Relaxed structures from a DFT study of Ru(EtCp)2 adsorbed on bare α-Al2O3(0001)

They can include metastable forms and reference structures, such as a clean host or a free molecule. Learned potentials proposed many of the starting structures, and made any amorphous part.

A slab (Al56C14H18O84Ru), relaxed in r2SCAN+rVV10 with the first 35 atoms held:
173
Lattice="12.5758 0 0 -6.2879 10.891 0 0 0 31" pbc="T T F"
Al 0.001 0 5
Al 8.085 1.556 5
Al 3.594 3.112 5
Al -0.897 4.668 5
Al 7.187 6.224 5
Al 2.696 7.78 5
Al -1.796 9.335 5
O 11.002 0.59 5.137
O 1.299 1.069 5.137
O 3.871 1.453 5.137
O 6.511 2.146 5.137
O 9.383 2.625 5.137
O -0.621 3.009 5.137
O 2.019 3.702 5.137
O 4.892 4.181 5.137
O 7.464 4.565 5.137
O -2.472 5.258 5.137
O 0.401 5.737 5.137
O 2.972 6.121 5.137
O 5.612 6.814 5.137
O -4.091 7.293 5.137
O -1.519 7.677 5.137
O 1.121 8.369 5.137
O 3.994 8.848 5.137
O 6.565 9.233 5.137
O -3.37 9.925 5.137
O -0.498 10.404 5.137
O 2.074 10.789 5.137
Al 5.391 1.038 6.002
Al 0.899 2.594 6.002
Al 8.984 4.149 6.002
Al 4.492 5.705 6.002
Al 0.001 7.261 6.002
Al -4.49 8.817 6.002
Al 3.594 10.373 6.002
Al 2.695 0.52 6.284
Al 10.78 2.076 6.283
Al 6.291 3.631 6.283
Al 1.796 5.186 6.283
Al -2.696 6.739 6.285
Al 5.392 8.298 6.285
Al 0.9 9.854 6.283
O 4.276 0.062 7.286
O 6.792 0.561 7.28
O 9.596 0.925 7.273
O -0.214 1.616 7.281
O 2.301 2.115 7.281
O 5.098 2.492 7.285
O 7.865 3.174 7.277
O 10.383 3.673 7.271
O 0.611 4.048 7.279
O 3.379 4.733 7.28
O 5.888 5.232 7.278
O 8.695 5.605 7.279
O -1.108 6.292 7.275
O 1.407 6.787 7.285
O 4.204 7.159 7.283
O 6.972 7.837 7.29
O -3.087 8.338 7.289
O -0.287 8.716 7.287
O 2.479 9.395 7.283
O 4.999 9.893 7.285
O -4.777 10.263 7.282
Al 0.005 0.001 8.177
Al 8.094 1.558 8.165
Al 3.586 3.116 8.177
Al -0.906 4.669 8.164
Al 7.188 6.213 8.185
Al 2.7 7.783 8.181
Al -1.795 9.336 8.184
Al 5.391 1.044 8.574
Al 0.894 2.594 8.595
Al 8.984 4.149 8.615
Al 4.496 5.707 8.568
Al 0 7.259 8.57
Al -4.49 8.807 8.581
Al 3.597 10.375 8.583
O 9.203 2.505 9.44
O -2.284 5.157 9.45
O 8.377 0.102 9.479
O 11.175 0.476 9.484
O 1.115 0.967 9.469
O 3.887 1.659 9.488
O 6.681 2.034 9.476
O -0.624 3.221 9.459
O 2.199 3.589 9.465
O 4.708 4.103 9.491
O 7.46 4.788 9.453
O 0.219 5.654 9.478
O 2.998 6.322 9.491
O 5.77 6.692 9.498
O 8.303 7.197 9.5
O -1.495 7.879 9.498
O 1.286 8.251 9.492
O 3.807 8.759 9.482
O 6.585 9.432 9.491
O -3.203 9.803 9.491
O -0.685 10.325 9.488
Al 2.685 0.526 10.48
Al 10.768 2.099 10.471
Al 6.321 3.638 10.468
Al 1.784 5.173 10.472
Al -2.706 6.702 10.497
Al 5.398 8.296 10.486
Al 0.905 9.871 10.477
Al 8.107 1.593 10.736
Al -0.931 4.644 10.731
Al -0.001 0.018 10.757
Al 3.591 3.112 10.759
Al 7.22 6.191 10.784
Al 2.697 7.786 10.766
Al -1.802 9.329 10.769
O 6.983 0.473 11.619
O 9.607 1.149 11.634
O -0.392 1.546 11.614
O 2.466 2.01 11.622
O 5.123 2.703 11.617
O 7.73 3.122 11.574
O 10.509 3.565 11.601
O 0.6 4.243 11.597
O 3.18 4.63 11.625
O 6.062 5.109 11.629
Al 4.481 5.711 11.598
O 8.724 5.748 11.645
O -1.288 6.181 11.614
O 1.58 6.665 11.618
Al 0.006 7.269 11.623
O 4.215 7.378 11.627
O 6.792 7.731 11.629
O -2.915 8.212 11.636
O -0.272 8.936 11.625
O 2.294 9.31 11.627
O 5.176 9.792 11.63
O -4.773 10.482 11.632
O -2.203 10.86 11.625
Al 5.39 1.038 11.674
Al -4.493 8.815 11.691
Al 3.596 10.376 11.742
Al 0.904 2.603 11.9
Al 8.983 4.129 12.219
H -1.71 5.101 13.269
H 7.679 1.71 13.436
H 6.34 4.043 13.452
H 11.272 2.208 13.655
H 0.826 3.647 13.83
H 1.104 1.848 14.027
H 1.953 10.431 14.226
H 9.741 0.478 14.33
C 7.458 2.299 14.309
C 6.747 3.549 14.322
C -2.043 4.864 14.27
C 0.622 2.751 14.437
C -0.883 2.531 14.61
H -3.166 6.724 14.778
C 2.748 10.757 14.902
C -1.622 3.744 15.073
C -2.738 5.791 15.111
Ru 8.765 3.869 15.155
H 11.532 1.72 15.326
H 3.27 9.87 15.261
H 1.141 2.938 15.379
C 7.794 1.943 15.642
C 6.643 3.966 15.676
H 6.173 4.871 16.029
C 8.472 0.676 16.067
C -2.048 4.013 16.408
C -2.742 5.265 16.431
C 7.3 2.989 16.488
H 7.739 0.063 16.607
H 9.261 0.905 16.79
H -1.904 3.354 17.252
H -3.205 5.716 17.295
H 7.418 3.035 17.561

A slab (Al56C14H18O84Ru), relaxed in r2SCAN+rVV10 with the first 35 atoms held:
173
Lattice="12.5758 0 0 -6.2879 10.891 0 0 0 31" pbc="T T F"
Al 0.001 0 5
Al 8.085 1.556 5
Al 3.594 3.112 5
Al -0.897 4.668 5
Al 7.187 6.224 5
Al 2.696 7.78 5
Al -1.796 9.335 5
O 11.002 0.59 5.137
O 1.299 1.069 5.137
O 3.871 1.453 5.137
O 6.511 2.146 5.137
O 9.383 2.625 5.137
O -0.621 3.009 5.137
O 2.019 3.702 5.137
O 4.892 4.181 5.137
O 7.464 4.565 5.137
O -2.472 5.258 5.137
O 0.401 5.737 5.137
O 2.972 6.121 5.137
O 5.612 6.814 5.137
O -4.091 7.293 5.137
O -1.519 7.677 5.137
O 1.121 8.369 5.137
O 3.994 8.848 5.137
O 6.565 9.233 5.137
O -3.37 9.925 5.137
O -0.498 10.404 5.137
O 2.074 10.789 5.137
Al 5.391 1.038 6.002
Al 0.899 2.594 6.002
Al 8.984 4.149 6.002
Al 4.492 5.705 6.002
Al 0.001 7.261 6.002
Al -4.49 8.817 6.002
Al 3.594 10.373 6.002
Al 2.695 0.521 6.285
Al 10.783 2.075 6.284
Al 6.288 3.631 6.284
Al 1.796 5.185 6.284
Al -2.693 6.742 6.284
Al 5.391 8.299 6.284
Al 0.898 9.853 6.285
O 4.277 0.059 7.289
O 6.791 0.56 7.287
O 9.591 0.937 7.286
O -0.216 1.616 7.276
O 2.305 2.114 7.277
O 5.102 2.489 7.285
O 7.867 3.172 7.286
O 10.377 3.675 7.275
O 0.614 4.046 7.272
O 3.385 4.735 7.276
O 5.898 5.229 7.285
O 8.692 5.603 7.284
O -1.116 6.284 7.282
O 1.404 6.786 7.282
O 4.206 7.161 7.284
O 6.97 7.84 7.284
O -3.09 8.339 7.283
O -0.287 8.714 7.284
O 2.482 9.4 7.282
O 4.998 9.897 7.283
O -4.776 10.261 7.275
Al 0.011 0.004 8.171
Al 8.082 1.556 8.183
Al 3.588 3.117 8.174
Al -0.892 4.66 8.169
Al 7.187 6.227 8.182
Al 2.695 7.783 8.177
Al -1.798 9.329 8.183
Al 5.382 1.036 8.581
Al 0.901 2.589 8.615
Al 8.986 4.15 8.568
Al 4.492 5.704 8.575
Al 0.001 7.258 8.592
Al -4.49 8.821 8.578
Al 3.6 10.377 8.578
O 1.122 0.95 9.446
O -0.63 3.23 9.439
O 2.213 3.596 9.444
O 8.383 0.104 9.49
O 11.177 0.479 9.476
O 3.882 1.657 9.493
O 6.675 2.025 9.489
O 9.198 2.544 9.493
O 4.712 4.095 9.483
O 7.487 4.766 9.493
O -2.314 5.139 9.49
O 0.217 5.634 9.464
O 2.988 6.328 9.482
O 5.78 6.695 9.489
O 8.298 7.207 9.485
O -1.51 7.888 9.473
O 1.3 8.258 9.477
O 3.811 8.767 9.487
O 6.585 9.434 9.487
O -3.207 9.808 9.498
O -0.683 10.315 9.494
Al 2.672 0.546 10.502
Al 10.822 2.084 10.463
Al 6.275 3.627 10.485
Al 1.782 5.159 10.457
Al -2.68 6.741 10.476
Al 5.393 8.313 10.482
Al 0.899 9.844 10.484
Al 0.017 0.039 10.749
Al 8.096 1.552 10.768
Al 3.552 3.105 10.756
Al -0.868 4.646 10.751
Al 7.189 6.229 10.768
Al 2.685 7.772 10.757
Al -1.796 9.335 10.766
O 6.97 0.443 11.628
O 9.626 1.146 11.627
O -0.341 1.577 11.569
O 2.422 2.027 11.626
O 5.088 2.701 11.631
O 7.679 3.073 11.626
O -2.012 3.559 11.623
O 0.637 4.21 11.594
Al 8.98 4.153 11.611
O 3.193 4.646 11.604
O 6.073 5.113 11.626
O 8.712 5.818 11.624
O -1.285 6.18 11.608
O 1.567 6.659 11.621
O 4.211 7.377 11.624
O 6.783 7.751 11.626
O -2.906 8.221 11.632
O -0.276 8.906 11.632
O 2.294 9.297 11.632
O 5.186 9.807 11.624
O -4.774 10.482 11.644
O -2.203 10.862 11.632
Al 5.39 1.04 11.689
Al 4.498 5.714 11.67
Al -4.485 8.818 11.674
Al 3.598 10.369 11.706
Al -0.002 7.251 11.855
Al 0.897 2.611 12.219
H 11.022 2.261 13.317
H 1.78 5.07 13.368
H 0.237 0.253 13.673
H 3.44 2.989 13.695
H -0.576 5.987 13.976
H 0.748 7.205 14.067
C -1.069 1.998 14.244
C 1.954 4.557 14.3
C -0.128 0.924 14.437
C 2.844 3.441 14.473
H 8.636 2.71 14.599
C -0.08 6.726 14.613
H -0.803 7.499 14.872
H -2.195 4.474 14.992
Ru 0.812 2.814 15.084
C -1.342 2.599 15.504
C 8.797 3.139 15.591
C 1.395 4.896 15.563
C 10.225 3.678 15.727
H 8.064 3.934 15.738
C 0.177 0.866 15.825
C 2.838 3.092 15.851
C 0.489 6.051 15.86
H 0.856 0.174 16.298
H 3.4 2.294 16.31
H 8.606 2.353 16.325
H 1.048 6.789 16.447
C -0.571 1.893 16.481
C 1.941 3.981 16.52
H -0.334 5.717 16.499
H -2.208 4.123 16.716
H -0.543 2.119 17.537
H 1.702 3.962 17.574

A slab (Al56C14H18O84Ru), relaxed in r2SCAN+rVV10 with the first 35 atoms held:
173
Lattice="12.5758 0 0 -6.2879 10.891 0 0 0 31" pbc="T T F"
Al 0.001 0 5
Al 8.085 1.556 5
Al 3.594 3.112 5
Al -0.897 4.668 5
Al 7.187 6.224 5
Al 2.696 7.78 5
Al -1.796 9.335 5
O 11.002 0.59 5.137
O 1.299 1.069 5.137
O 3.871 1.453 5.137
O 6.511 2.146 5.137
O 9.383 2.625 5.137
O -0.621 3.009 5.137
O 2.019 3.702 5.137
O 4.892 4.181 5.137
O 7.464 4.565 5.137
O -2.472 5.258 5.137
O 0.401 5.737 5.137
O 2.972 6.121 5.137
O 5.612 6.814 5.137
O -4.091 7.293 5.137
O -1.519 7.677 5.137
O 1.121 8.369 5.137
O 3.994 8.848 5.137
O 6.565 9.233 5.137
O -3.37 9.925 5.137
O -0.498 10.404 5.137
O 2.074 10.789 5.137
Al 5.391 1.038 6.002
Al 0.899 2.594 6.002
Al 8.984 4.149 6.002
Al 4.492 5.705 6.002
Al 0.001 7.261 6.002
Al -4.49 8.817 6.002
Al 3.594 10.373 6.002
Al 2.695 0.52 6.284
Al 10.782 2.075 6.285
Al 6.288 3.635 6.284
Al 1.799 5.187 6.283
Al -2.694 6.742 6.285
Al 5.39 8.297 6.284
Al 0.899 9.852 6.283
O 4.279 0.057 7.286
O 6.794 0.559 7.286
O 9.597 0.936 7.286
O -0.213 1.618 7.284
O 2.306 2.115 7.286
O 5.104 2.482 7.276
O 7.867 3.169 7.29
O 10.382 3.674 7.283
O 0.612 4.043 7.28
O 3.378 4.731 7.272
O 5.897 5.227 7.279
O 8.692 5.602 7.287
O -1.118 6.286 7.284
O 1.393 6.787 7.271
O 4.206 7.161 7.275
O 6.977 7.846 7.278
O -3.091 8.339 7.281
O -0.291 8.72 7.287
O 2.483 9.4 7.277
O 5.001 9.9 7.286
O -4.776 10.269 7.282
Al 0.009 0.004 8.182
Al 8.09 1.55 8.186
Al 3.6 3.123 8.171
Al -0.894 4.667 8.174
Al 7.179 6.23 8.181
Al 2.691 7.775 8.159
Al -1.804 9.327 8.184
Al 5.388 1.038 8.553
Al 0.904 2.595 8.594
Al 8.977 4.153 8.577
Al 4.493 5.709 8.614
Al 0.001 7.261 8.591
Al -4.494 8.814 8.577
Al 3.603 10.369 8.578
O 4.704 4.071 9.447
O 2.961 6.336 9.437
O 8.391 0.101 9.484
O 11.177 0.476 9.494
O 1.115 0.971 9.476
O 3.9 1.642 9.494
O 6.665 2.016 9.5
O 9.193 2.541 9.493
O -0.613 3.218 9.473
O 2.204 3.594 9.472
O 7.475 4.77 9.491
O -2.312 5.142 9.49
O 0.213 5.638 9.471
O 5.808 6.711 9.45
O 8.3 7.211 9.497
O -1.51 7.891 9.478
O 1.298 8.264 9.463
O 3.817 8.757 9.475
O 6.585 9.434 9.495
O -3.207 9.802 9.487
O -0.681 10.336 9.509
Al 2.689 0.526 10.486
Al 10.796 2.082 10.485
Al 6.262 3.665 10.481
Al 1.823 5.193 10.468
Al -2.701 6.74 10.484
Al 5.382 8.267 10.477
Al 0.917 9.832 10.482
Al -0.883 4.67 10.75
Al 2.718 7.749 10.721
Al 0.002 0.004 10.768
Al 8.089 1.56 10.774
Al 3.591 3.154 10.75
Al 7.145 6.219 10.775
Al -1.797 9.32 10.773
Al 5.398 1.015 11.477
O 6.982 0.43 11.615
O 9.615 1.146 11.629
O -0.38 1.536 11.638
O 2.479 2.022 11.615
O 5.111 2.683 11.588
O 7.671 3.089 11.627
O -2.006 3.564 11.625
O 0.633 4.258 11.616
O 3.222 4.672 11.625
O 6.005 5.135 11.616
O 8.686 5.811 11.632
O -1.297 6.187 11.625
O 1.573 6.675 11.601
O 4.224 7.305 11.577
O 6.775 7.748 11.646
O -2.913 8.216 11.636
O -0.27 8.904 11.627
O 2.31 9.272 11.619
O 5.168 9.774 11.63
O -4.769 10.482 11.636
O -2.205 10.851 11.618
Al 8.985 4.15 11.67
Al -4.491 8.816 11.663
Al 3.59 10.371 11.7
Al -0.001 7.25 11.836
Al 0.913 2.607 11.866
Al 4.48 5.715 12.219
H 5.09 3.614 13.203
H 2.591 7.491 13.326
H 2.083 3.926 13.541
H 5.117 8.365 13.636
H 0.665 5.972 13.878
H 0.22 7.709 14.107
H 1.067 2.572 14.214
C 5.11 4.048 14.197
H 7.06 5.145 14.211
C 3.129 7.53 14.255
C 1.797 3.372 14.438
C 4.472 8.013 14.429
H 3.364 1.918 14.491
C 0.273 6.714 14.58
C 6.215 4.764 14.766
H -0.744 6.428 14.845
C 3.031 2.765 15.1
H 1.28 4.069 15.098
Ru 4.414 5.937 15.124
C 4.197 3.702 15.245
C 2.589 7.184 15.523
C 1.166 6.813 15.817
C 4.762 7.957 15.82
H 2.769 2.368 16.084
C 5.982 4.875 16.165
H 5.694 8.241 16.287
H 1.127 5.874 16.377
C 4.736 4.231 16.454
C 3.616 7.426 16.49
H 0.756 7.576 16.488
H 6.617 5.375 16.88
H 4.279 4.15 17.43
H 3.531 7.247 17.552

A slab (Al56C14H18O84Ru), relaxed in r2SCAN+rVV10 with the first 35 atoms held:
173
Lattice="12.5758 0 0 -6.2879 10.891 0 0 0 31" pbc="T T F"
Al 0.001 0 5
Al 8.085 1.556 5
Al 3.594 3.112 5
Al -0.897 4.668 5
Al 7.187 6.224 5
Al 2.696 7.78 5
Al -1.796 9.335 5
O 11.002 0.59 5.137
O 1.299 1.069 5.137
O 3.871 1.453 5.137
O 6.511 2.146 5.137
O 9.383 2.625 5.137
O -0.621 3.009 5.137
O 2.019 3.702 5.137
O 4.892 4.181 5.137
O 7.464 4.565 5.137
O -2.472 5.258 5.137
O 0.401 5.737 5.137
O 2.972 6.121 5.137
O 5.612 6.814 5.137
O -4.091 7.293 5.137
O -1.519 7.677 5.137
O 1.121 8.369 5.137
O 3.994 8.848 5.137
O 6.565 9.233 5.137
O -3.37 9.925 5.137
O -0.498 10.404 5.137
O 2.074 10.789 5.137
Al 5.391 1.038 6.002
Al 0.899 2.594 6.002
Al 8.984 4.149 6.002
Al 4.492 5.705 6.002
Al 0.001 7.261 6.002
Al -4.49 8.817 6.002
Al 3.594 10.373 6.002
Al 2.695 0.517 6.284
Al 10.78 2.073 6.283
Al 6.289 3.631 6.283
Al 1.798 5.187 6.284
Al -2.695 6.745 6.284
Al 5.391 8.299 6.283
Al 0.899 9.854 6.285
O 4.28 0.066 7.28
O 6.79 0.562 7.28
O 9.593 0.936 7.282
O -0.213 1.621 7.279
O 2.303 2.12 7.284
O 5.104 2.49 7.283
O 7.871 3.17 7.284
O 10.388 3.672 7.286
O 0.612 4.047 7.286
O 3.377 4.728 7.284
O 5.896 5.225 7.28
O 8.697 5.594 7.277
O -1.114 6.285 7.287
O 1.4 6.785 7.284
O 4.203 7.154 7.278
O 6.972 7.842 7.275
O -3.087 8.339 7.279
O -0.29 8.715 7.288
O 2.476 9.397 7.282
O 4.989 9.898 7.273
O -4.777 10.273 7.278
Al 8.084 1.551 8.178
Al 3.599 3.112 8.181
Al -0.896 4.67 8.183
Al 7.191 6.227 8.166
Al 2.698 7.78 8.174
Al -1.803 9.34 8.182
Al 6.284 10.887 8.166
Al 5.39 1.036 8.577
Al 0.902 2.592 8.573
Al 8.984 4.147 8.574
Al 4.492 5.704 8.583
Al -0.003 7.267 8.582
Al -4.49 8.817 8.605
Al 3.592 10.373 8.594
O 6.556 9.449 9.445
O 8.365 0.11 9.471
O 11.179 0.479 9.471
O 1.116 0.987 9.479
O 3.888 1.656 9.489
O 6.676 2.028 9.488
O 9.2 2.537 9.487
O -0.598 3.211 9.49
O 2.188 3.585 9.493
O 4.705 4.086 9.479
O 7.483 4.762 9.484
O -2.307 5.137 9.493
O 0.213 5.651 9.486
O 2.983 6.327 9.478
O 5.787 6.697 9.463
O 8.305 7.18 9.452
O -1.508 7.883 9.493
O 1.29 8.258 9.487
O 3.809 8.748 9.468
O -3.181 9.817 9.459
O -0.681 10.323 9.494
Al 2.689 0.498 10.474
Al 10.783 2.058 10.478
Al 6.288 3.633 10.479
Al 1.803 5.195 10.483
Al -2.712 6.761 10.489
Al 5.404 8.301 10.451
Al 0.903 9.857 10.482
Al 7.191 6.24 10.736
Al 6.292 10.872 10.739
Al 8.091 1.547 10.76
Al 3.594 3.111 10.768
Al -0.899 4.673 10.767
Al 2.706 7.791 10.752
Al -1.82 9.331 10.772
O 6.974 0.445 11.637
O 9.611 1.13 11.617
O -0.398 1.503 11.629
O 2.474 1.995 11.629
O 5.116 2.701 11.63
O 7.685 3.074 11.623
O -2.01 3.55 11.626
O 0.625 4.259 11.624
O 3.201 4.641 11.632
O 6.074 5.125 11.615
O 8.698 5.812 11.629
O -1.306 6.197 11.629
O 1.583 6.681 11.627
O 4.224 7.369 11.614
O 6.804 7.762 11.572
O -2.95 8.237 11.634
O -0.282 8.926 11.629
O 2.311 9.312 11.627
O 5.17 9.777 11.632
O -4.765 10.445 11.575
O -2.204 10.858 11.637
Al 5.392 1.035 11.682
Al 0.894 2.591 11.659
Al 8.987 4.147 11.661
Al 0 7.265 11.714
Al 4.5 5.71 11.783
Al 3.603 10.376 11.894
Al -4.505 8.819 12.04
H 6.437 9.177 13.506
H 7.389 6.024 13.804
H 5.138 7.183 13.794
H 2.774 10.527 13.937
H 4.611 10.596 13.91
H 2.05 0.135 14.099
C 7.323 9.009 14.118
H 5.079 5.478 14.346
C -4.317 10.043 14.539
C 3.696 10.724 14.507
C 5.447 6.486 14.578
C 6.964 6.465 14.713
H 9.942 0.888 14.778
C 7.59 7.81 14.894
H 3.672 8.75 15.365
H 7.26 5.826 15.55
H 4.967 6.801 15.506
C -3.475 9.469 15.529
C -3.887 8.12 15.748
C 3.725 9.786 15.709
H -2.658 9.969 16.024
Ru 7.012 9.472 16.202
H -0.657 1.146 16.251
H 2.818 9.955 16.302
H -3.431 7.427 16.44
C 4.909 9.944 16.613
C 12.005 0.222 16.803
C 5.367 8.959 17.544
H 4.955 7.968 17.66
C -5.915 10.846 17.842
H 1.118 0.642 18.214
C 6.446 9.51 18.3
H 6.996 9.009 19.082

The free adsorbate (C14H18Ru), relaxed in r2SCAN+rVV10:
33
C14H18Ru
Ru -0.778 0.941 0.165
C 1.066 1.737 1
C 1.391 0.773 -0.008
C 2.24 -0.441 0.18
C 3.727 -0.133 -0.011
C 0.852 1.26 -1.243
C 0.201 2.507 -0.997
C 0.334 2.803 0.394
H 1.336 1.665 2.043
H 2.073 -0.846 1.182
H 1.932 -1.217 -0.526
H 3.917 0.252 -1.015
H 4.336 -1.027 0.132
H 4.06 0.624 0.701
H 0.933 0.765 -2.2
H -0.302 3.118 -1.73
H -0.051 3.676 0.897
C -2.386 -0.283 -0.648
C -1.728 -1.014 0.394
C -1.063 -2.35 0.278
C -0.659 -2.714 -1.145
C -1.886 -0.258 1.6
C -2.634 0.923 1.305
C -2.943 0.907 -0.088
H -2.45 -0.579 -1.684
H -0.185 -2.363 0.931
H -1.741 -3.118 0.668
H -0.04 -1.928 -1.583
H -1.534 -2.842 -1.784
H -0.096 -3.648 -1.165
H -1.506 -0.543 2.57
H -2.917 1.689 2.01
H -3.499 1.66 -0.624
